Relaxed structures from a DFT study of gaseous MoSCl4; name: tetrachlorosulfidomolybdenum

They can include metastable forms and fragments. An ion may have rearranged or come apart. Learned potentials proposed many of the starting structures.

The neutral form of MoSCl4 (4 Cl, 1 Mo and 1 S atoms, singlet), relaxed in ωB97X-D3(BJ):
6
pbc="F F F"
Mo 0.006 0.028 -0.03
S 0.295 1.4 -1.497
Cl 2.067 -0.841 0.357
Cl -2.219 0.125 0.408
Cl -0.44 -1.903 -1.138
Cl 0.292 1.19 1.9

The cation of MoSCl4 (4 Cl, 1 Mo and 1 S atoms, charge +1, doublet), relaxed in ωB97X-D3(BJ):
6
pbc="F F F"
Mo 0.121 0.531 0.096
S -1.209 -0.98 -0.736
Cl 1.969 0.406 -1.03
Cl 0.123 0.211 2.24
Cl -0.067 -2.522 -0.178
Cl -0.938 2.355 -0.392

The anion of MoSCl4 (4 Cl, 1 Mo and 1 S atoms, charge -1, doublet), relaxed in ωB97X-D3(BJ):
6
pbc="F F F"
Mo 0.013 0.062 -0.065
S 0.297 1.463 -1.545
Cl 2.111 -0.871 0.36
Cl -2.267 0.107 0.445
Cl -0.458 -1.95 -1.154
Cl 0.304 1.19 1.96
